Relaxed surfaces of AgMg2AlS4 (I-42m)

Miller indices refer to the conventional cell with roughly a = 5.7 Å, c = 11.0 Å. A slab's termination, or an adsorbate's site, needn't be the most stable one. Unless it was free, the lattice is the bulk crystal's, which may come from another functional.

A (101) slab (6 Ag, 6 Al, 12 Mg and 24 S atoms), relaxed in r2SCAN with the first 22 atoms held:
48
Lattice="6.7255 0 0 -1.8637 10.3516 0 0 0 29.5449" pbc="T T F"
S 1.055 4.094 11.487
S 3.486 9.27 11.487
Ag 4.295 1.142 12.248
Ag 0 6.318 12.248
S 1.91 0.534 13.009
S 4.341 5.71 13.009
Mg 0.932 2.721 13.51
Mg 3.363 7.897 13.51
S 5.35 2.374 14.249
S 1.055 7.55 14.249
Al 4.295 4.3 14.772
Al 0 9.476 14.772
S 2.139 3.882 15.296
S 4.57 9.058 15.296
Mg 5.226 0.704 16.035
Mg 0.932 5.88 16.035
S 2.919 0.06 16.536
S 5.35 5.236 16.536
Ag 1.864 2.283 17.297
Ag 4.295 7.459 17.297
S 6.204 1.675 18.057
S 1.91 6.851 18.057
S 0.154 4.46 7.845
S 2.324 9.537 7.792
Ag 6.331 0.086 8.063
Mg 3.544 1.238 8.823
Mg -0.846 6.314 8.836
S 3.502 6.355 9.133
S 1.204 1.268 9.31
Al 0.07 3.258 9.63
Al 2.495 8.261 9.672
S 0.31 7.918 10.235
S 4.647 2.763 10.273
Mg 3.334 4.761 10.951
Mg -0.924 9.859 11.04
Mg 0.875 9.019 18.524
Mg 5.275 3.849 18.58
S 2.923 3.57 19.266
S -1.434 8.74 19.314
Al 6.148 0.38 19.925
Al 1.803 5.456 19.863
S 3.891 0.03 20.245
S -0.298 4.949 20.412
Mg 4.938 6.773 20.644
Mg 2.307 1.806 20.766
Ag 2.231 8.373 21.444
S 0.298 1.188 21.731
S 2.891 6.145 21.723

A (101) slab (6 Ag, 6 Al, 12 Mg and 24 S atoms), relaxed in r2SCAN:
48
Lattice="5.7182 0 0 0 12.1751 0 0 0 29.5449" pbc="T T F"
S 4.498 4.348 7.821
S 1.744 10.19 7.806
Ag 0.014 11.74 8.11
Mg 3.077 2.854 8.831
Mg 0.303 8.541 8.837
S 1.387 6.479 9.143
S 3.962 0.587 9.269
Al 5.655 4.821 9.599
Al 2.785 10.848 9.684
S 4.124 9.094 10.233
S 1.191 2.997 10.273
Mg 5.678 1.051 11.036
Mg 2.864 7.059 10.954
S 4.432 5.295 11.485
S 1.497 11.363 11.475
Ag 2.813 3.442 12.218
Ag 5.664 9.442 12.28
S 4.366 1.516 13.033
S 1.556 7.583 12.98
Mg 5.709 5.766 13.497
Mg 2.812 11.859 13.5
S 1.28 3.827 14.262
S 4.109 9.928 14.257
Al 5.685 2.07 14.786
Al 2.826 8.135 14.759
S 1.25 0.277 15.288
S 4.139 6.378 15.282
Mg 2.849 4.439 16.047
Mg 5.671 10.522 16.045
S 1.507 8.689 16.512
S 4.415 2.622 16.565
Ag 2.805 0.764 17.265
Ag 5.673 6.764 17.327
S 1.573 4.91 18.059
S 4.356 11.017 18.07
Mg 2.819 9.155 18.509
Mg 0.005 3.146 18.59
S 1.265 1.112 19.312
S 4.05 7.208 19.272
Al 2.796 5.384 19.946
Al 5.644 11.533 19.861
S 1.103 9.618 20.276
S 4.246 3.726 20.402
Mg 3.162 1.665 20.708
Mg 0.218 7.351 20.714
Ag 2.873 10.641 21.435
S 4.603 0.015 21.739
S 1.639 5.857 21.723

A (101) slab (3 Ag, 3 Al, 6 Mg and 12 S atoms), relaxed in r2SCAN with the first 10 atoms held:
24
Lattice="5.7182 0 0 -2.8591 6.0875 0 0 0 28.7841" pbc="T T F"
Ag 2.859 3.402 11.487
S 4.423 1.502 12.248
Mg 0 5.774 12.75
S 1.295 3.833 13.488
Al 0 2.059 14.012
S 1.295 0.285 14.535
Mg 2.859 4.431 15.274
S 4.423 2.616 15.775
Ag 2.859 0.716 16.536
S 1.564 4.904 17.297
S -1.39 4.335 7.232
Mg 3.088 2.558 8.088
S 4.119 0.426 8.435
Al -0.083 4.783 8.905
S 1.216 2.991 9.572
Mg -0.001 0.953 10.125
S -1.308 5.295 10.819
Mg 0.074 3.024 17.662
S 1.274 1.065 18.577
Al 2.863 5.347 19.075
S -1.586 3.504 19.5
Mg 3.24 1.313 19.869
Ag 0.178 4.394 20.792
S 1.909 5.975 21.031

A (110) slab (3 Ag, 3 Al, 6 Mg and 12 S atoms), relaxed in r2SCAN with the first 8 atoms held:
24
Lattice="6.7255 0 0 -1.8637 6.4621 0 0 0 24.6989" pbc="T T F"
S 5.671 0.794 11.243
Mg 3.363 0 11.434
Mg -0.932 3.231 11.434
S 1.376 4.025 11.624
Ag 0 0 13.455
S 2.385 0.974 13.455
Al 2.431 3.231 13.455
S 4.587 3.901 13.455
S 1.401 4.006 6.94
S 5.746 0.737 7.528
Mg -0.586 3.111 7.765
Mg 1.71 6.163 7.765
Ag 2.207 3.4 9.236
S 2.153 0.737 9.436
S 4.75 4.189 9.436
Al -1.849 6.451 9.398
S 1.328 4.061 15.233
Mg 3.337 0.019 15.531
Mg 5.769 3.25 15.531
S 5.644 0.813 15.674
Al -1.556 6.23 17.033
Ag 2.73 3.006 17.051
S 2.207 0.64 17.589
S 4.859 4.164 17.589

A (102) slab (6 Ag, 6 Al, 12 Mg and 24 S atoms), relaxed in r2SCAN:
48
Lattice="5.7182 0 0 0 15.6948 0 0 0 24.4088" pbc="T T F"
S 4.025 11.727 6.926
S 4.465 7.817 7.018
S 4.478 3.656 7.335
S 4.188 15.374 7.39
Mg 3.108 9.596 7.614
Ag 3.215 5.843 7.748
Al 3.18 13.482 7.833
Mg 3.137 1.82 7.864
Ag 5.478 11.498 9.015
Mg 5.61 7.566 9.079
Al 5.649 3.713 9.205
S 1.487 13.479 9.246
S 1.229 1.817 9.281
S 1.259 5.531 9.324
Mg 0.006 15.437 9.308
S 1.425 9.522 9.36
S 4.391 3.649 11.111
S 4.102 7.623 11.094
Mg 2.81 5.528 11.217
Al 2.76 9.428 11.181
S 4.057 11.3 11.203
Ag 2.828 1.624 11.319
S 4.367 15.224 11.341
Mg 2.772 13.373 11.364
Mg 5.631 11.28 13.045
Ag 5.688 7.334 13.09
S 1.508 9.429 13.068
Mg 5.669 3.431 13.192
S 1.198 13.354 13.205
Al 5.619 15.225 13.228
S 1.243 1.335 13.315
S 1.532 5.31 13.298
S 4.284 15.132 15.048
S 4.118 3.428 15.085
S 4.088 7.142 15.128
Mg 2.865 9.216 15.101
Al 2.79 5.246 15.204
S 4.347 11.175 15.163
Mg 2.751 1.392 15.33
Ag 2.619 13.155 15.394
Mg 0.278 7.138 16.545
Al 0.321 11.171 16.576
Ag 0.356 3.116 16.661
Mg 0.249 15.057 16.795
S 1.329 9.279 17.019
S 1.619 5.303 17.074
S 1.606 1.142 17.391
S 1.166 12.926 17.483

A (112) slab (4 Ag, 4 Al, 8 Mg and 16 S atoms), relaxed in r2SCAN with the first 12 atoms held:
32
Lattice="6.7255 0 0 0 8.0868 0 0 0 27.1441" pbc="T T F"
Ag 1.864 0 12.688
Mg 5.226 2.022 12.688
Al 1.864 4.043 12.688
Mg 5.226 6.065 12.688
S 6.433 4.043 13.358
S 2.919 2.212 13.482
S 2.919 5.875 13.482
S 6.204 0 13.662
Al 6.158 0 15.919
Mg 2.796 2.022 15.919
Ag 6.158 4.043 15.919
Mg 2.796 6.065 15.919
S 6.556 0 7.868
Al 4.949 0 9.449
Mg 1.033 1.7 9.385
Mg 1.033 6.386 9.385
S 2.698 0 9.971
Ag 4.213 4.043 10.09
S 1.794 4.043 10.318
S 5.552 1.974 10.356
S 5.552 6.113 10.356
S 3.999 0 16.533
S 0.501 1.807 16.745
S 0.501 6.28 16.745
S 3.755 4.043 16.881
Mg 0.028 2.395 19.044
Mg 0.028 5.692 19.044
Ag 4.271 0 19.115
Al 3.632 4.043 19.18
S 1.492 4.043 19.917
S 4.634 2.228 20.043
S 4.634 5.859 20.043
